Relaxed surfaces of LuBiO2 (R-3m)

Miller indices refer to the conventional cell with roughly a = 3.4 Å, c = 20.8 Å. A slab's termination, or an adsorbate's site, needn't be the most stable one. Unless it was free, the lattice is the bulk crystal's, which may come from another functional.

A (01-12) slab (3 Bi, 3 Lu and 6 O atoms), relaxed in RPBE:
12
Lattice="3.4843 0 0 0 7.2964 0 0 0 22.3816" pbc="T T F"
O 0 0.46 7.789
Bi 0 2.706 8.236
Lu 1.742 6.57 8.43
O 0 5.198 8.974
O 1.742 6.959 10.558
Bi 1.742 1.984 11.191
Lu 0 5.633 11.191
O 1.742 4.306 11.824
O 0 6.067 13.408
Lu 1.742 4.695 13.952
Bi 0 1.263 14.146
O 0 3.509 14.592

A (01-12) slab with H added as an adsorbate (6 Bi, 1 H, 6 Lu and 12 O atoms), relaxed in RPBE with the first 14 atoms held:
25
Lattice="6.9686 0 0 0 7.2964 0 0 0 22.3816" pbc="T T F"
O 0 0.46 6.539
O 3.484 0.46 6.539
Bi 0 2.706 6.986
Bi 3.484 2.706 6.986
Lu 1.742 6.57 7.18
Lu 5.226 6.57 7.18
O 0 5.198 7.724
O 3.484 5.198 7.724
O 1.742 6.959 9.308
O 5.226 6.959 9.308
Bi 1.742 1.984 9.941
Bi 5.226 1.984 9.941
Lu 0 5.633 9.941
Lu 3.484 5.633 9.941
O 5.236 4.35 10.675
O 1.734 4.35 10.675
O 0 6.141 12.152
O 3.486 6.127 12.194
Lu 1.821 4.823 12.774
Lu 5.15 4.823 12.774
Bi 0.001 1.01 12.898
Bi 3.486 1.347 12.947
O 3.486 3.643 13.472
O 0.001 4.008 13.931
H 6.967 3.482 14.744

A (01-12) slab (6 Bi, 6 Lu and 12 O atoms), relaxed in RPBE with the first 14 atoms held:
24
Lattice="6.9686 0 0 0 7.2964 0 0 0 22.3816" pbc="T T F"
O 0 0.46 6.539
O 3.484 0.46 6.539
Bi 0 2.706 6.986
Bi 3.484 2.706 6.986
Lu 1.742 6.57 7.18
Lu 5.226 6.57 7.18
O 0 5.198 7.724
O 3.484 5.198 7.724
O 1.742 6.959 9.308
O 5.226 6.959 9.308
Bi 1.742 1.984 9.941
Bi 5.226 1.984 9.941
Lu 0 5.633 9.941
Lu 3.484 5.633 9.941
O 1.742 4.303 10.574
O 5.227 4.302 10.574
O 0 6.072 12.151
O 3.486 6.074 12.152
Lu 1.744 4.702 12.702
Lu 5.228 4.702 12.702
Bi 0.001 1.279 12.887
Bi 3.486 1.274 12.884
O 0.001 3.522 13.345
O 3.486 3.517 13.346

A (01-12) slab with OH added as an adsorbate (6 Bi, 1 H, 6 Lu and 13 O atoms), relaxed in RPBE with the first 14 atoms held:
26
Lattice="6.9686 0 0 0 7.2964 0 0 0 22.3816" pbc="T T F"
O 0 0.46 6.539
O 3.484 0.46 6.539
Bi 0 2.706 6.986
Bi 3.484 2.706 6.986
Lu 1.742 6.57 7.18
Lu 5.226 6.57 7.18
O 0 5.198 7.724
O 3.484 5.198 7.724
O 1.742 6.959 9.308
O 5.226 6.959 9.308
Bi 1.742 1.984 9.941
Bi 5.226 1.984 9.941
Lu 0 5.633 9.941
Lu 3.484 5.633 9.941
O 1.742 4.278 10.54
O 5.227 4.294 10.512
O 0.053 6.108 12.097
O 3.431 6.108 12.093
Lu 1.743 4.705 12.665
Bi 3.614 1.263 12.905
Bi 6.847 1.271 12.896
Lu 5.226 4.883 12.926
O 3.49 3.465 13.226
O 6.964 3.472 13.236
O 5.183 6.128 14.635
H 5.253 6.079 15.595

A (01-12) slab with OH added as an adsorbate (6 Bi, 1 H, 6 Lu and 13 O atoms), relaxed in RPBE with the first 14 atoms held:
26
Lattice="6.9686 0 0 0 7.2964 0 0 0 22.3816" pbc="T T F"
O 0 0.46 6.539
O 3.484 0.46 6.539
Bi 0 2.706 6.986
Bi 3.484 2.706 6.986
Lu 1.742 6.57 7.18
Lu 5.226 6.57 7.18
O 0 5.198 7.724
O 3.484 5.198 7.724
O 1.742 6.959 9.308
O 5.226 6.959 9.308
Bi 1.742 1.984 9.941
Bi 5.226 1.984 9.941
Lu 0 5.633 9.941
Lu 3.484 5.633 9.941
O 1.741 4.295 10.519
O 5.227 4.274 10.533
O 3.557 6.108 12.089
O 6.896 6.107 12.095
Lu 5.221 4.705 12.665
Bi 3.595 1.247 12.908
Bi 6.849 1.259 12.897
Lu 1.74 4.866 12.931
O 3.493 3.459 13.237
O 6.957 3.469 13.254
O 1.812 6.143 14.611
H 1.686 6.151 15.567

A (01-12) slab with OH added as an adsorbate (6 Bi, 1 H, 6 Lu and 13 O atoms), relaxed in RPBE with the first 14 atoms held:
26
Lattice="6.9686 0 0 0 7.2964 0 0 0 22.3816" pbc="T T F"
O 0 0.46 6.539
O 3.484 0.46 6.539
Bi 0 2.706 6.986
Bi 3.484 2.706 6.986
Lu 1.742 6.57 7.18
Lu 5.226 6.57 7.18
O 0 5.198 7.724
O 3.484 5.198 7.724
O 1.742 6.959 9.308
O 5.226 6.959 9.308
Bi 1.742 1.984 9.941
Bi 5.226 1.984 9.941
Lu 0 5.633 9.941
Lu 3.484 5.633 9.941
O 1.758 4.301 10.568
O 5.209 4.308 10.572
O 0.023 6.19 11.984
O 3.473 6.107 12.185
O 6.965 3.295 12.842
Lu 1.659 4.774 12.818
Lu 5.282 4.76 12.822
Bi 0.129 1.097 12.935
Bi 3.366 1.294 12.864
O 3.46 3.538 13.351
O 6.919 5.5 14.434
H 6.916 5.162 15.344

A (01-12) slab with C added as an adsorbate (6 Bi, 1 C, 6 Lu and 12 O atoms), relaxed in RPBE with the first 14 atoms held:
25
Lattice="6.9686 0 0 0 7.2964 0 0 0 22.3816" pbc="T T F"
O 0 0.46 6.539
O 3.484 0.46 6.539
Bi 0 2.706 6.986
Bi 3.484 2.706 6.986
Lu 1.742 6.57 7.18
Lu 5.226 6.57 7.18
O 0 5.198 7.724
O 3.484 5.198 7.724
O 1.742 6.959 9.308
O 5.226 6.959 9.308
Bi 1.742 1.984 9.941
Bi 5.226 1.984 9.941
Lu 0 5.633 9.941
Lu 3.484 5.633 9.941
O 1.722 4.363 10.654
O 5.247 4.367 10.656
O 0.009 6.373 12.036
O 3.481 6.11 12.181
Bi 3.493 1.208 12.777
Lu 1.795 4.673 12.818
Lu 5.179 4.687 12.824
C 6.924 6.767 13.285
O 0 3.541 13.354
O 3.488 3.564 13.412
Bi 6.904 1.41 14.304

A (01-12) slab with C added as an adsorbate (6 Bi, 1 C, 6 Lu and 12 O atoms), relaxed in RPBE with the first 14 atoms held:
25
Lattice="6.9686 0 0 0 7.2964 0 0 0 22.3816" pbc="T T F"
O 0 0.46 6.539
O 3.484 0.46 6.539
Bi 0 2.706 6.986
Bi 3.484 2.706 6.986
Lu 1.742 6.57 7.18
Lu 5.226 6.57 7.18
O 0 5.198 7.724
O 3.484 5.198 7.724
O 1.742 6.959 9.308
O 5.226 6.959 9.308
Bi 1.742 1.984 9.941
Bi 5.226 1.984 9.941
Lu 0 5.633 9.941
Lu 3.484 5.633 9.941
O 1.774 4.319 10.556
O 5.195 4.319 10.556
O 0 5.818 12.217
O 3.484 6.039 12.155
Lu 1.814 4.741 12.666
Lu 5.154 4.742 12.665
Bi 3.486 1.4 12.815
O 3.485 3.548 13.382
Bi 0.002 2.148 14.053
C 6.964 3.648 15.682
O 6.967 4.456 16.528

A (01-12) slab (6 Bi, 6 Lu and 12 O atoms), relaxed in RPBE with the first 14 atoms held:
24
Lattice="6.9686 0 0 0 7.2964 0 0 0 22.3816" pbc="T T F"
O 0 0.46 6.539
O 3.484 0.46 6.539
Bi 0 2.706 6.986
Bi 3.484 2.706 6.986
Lu 1.742 6.57 7.18
Lu 5.226 6.57 7.18
O 0 5.198 7.724
O 3.484 5.198 7.724
O 1.742 6.959 9.308
O 5.226 6.959 9.308
Bi 1.742 1.984 9.941
Bi 5.226 1.984 9.941
Lu 0 5.633 9.941
Lu 3.484 5.633 9.941
O 1.742 4.306 10.588
O 5.226 4.307 10.576
O 3.49 6.075 12.158
O 6.961 6.077 12.158
Lu 1.742 4.715 12.713
Lu 5.226 4.718 12.702
Bi 3.619 1.283 12.939
Bi 6.839 1.284 12.939
O 3.49 3.52 13.359
O 6.962 3.526 13.36
